Relaxed structures from a DFT study of Zr5Si3 (P63/mcm)

They can include metastable forms and reference structures, such as a clean host or a free molecule. Learned potentials proposed many of the starting structures, and made any amorphous part.

A crystal (Zr5Si3), relaxed in rev-vdW-DF2:
{"group": "P6_3/mcm", "cell": {"a": 7.976, "c": 5.554}, "sites": [["Si", "6g", 0, 0.3892, 0.75], ["Zr", "4d", "1/3", "2/3", 0], ["Zr", "6g", 0, 0.2531, 0.25]]}
